Relaxed surfaces of Co5FeSn2Mn2 (I4/mmm)

Miller indices refer to the conventional cell with roughly a = 4.1 Å, c = 17.6 Å. A slab's termination, or an adsorbate's site, needn't be the most stable one. Unless it was free, the lattice is the bulk crystal's, which may come from another functional.

A (001) slab (10 Co, 2 Fe, 4 Mn and 4 Sn atoms, net moment 38.7 μB), relaxed in r2SCAN:
20
Lattice="4.0137 0 0 0 4.0137 0 0 0 29.5765" pbc="T T F"
Sn 0 0 7.097
Mn 2.007 2.007 7.382
Co 2.007 0 8.952
Co 0 2.007 8.952
Co 0 0 10.303
Fe 2.007 2.007 10.307
Co 2.007 0 11.665
Co 0 2.007 11.665
Mn 2.007 2.007 13.241
Sn 0 0 13.488
Sn 2.007 2.007 16.088
Mn 0 0 16.336
Co 2.007 0 17.911
Co 0 2.007 17.911
Fe 0 0 19.269
Co 2.007 2.007 19.273
Co 2.007 0 20.624
Co 0 2.007 20.624
Mn 0 0 22.194
Sn 2.007 2.007 22.48
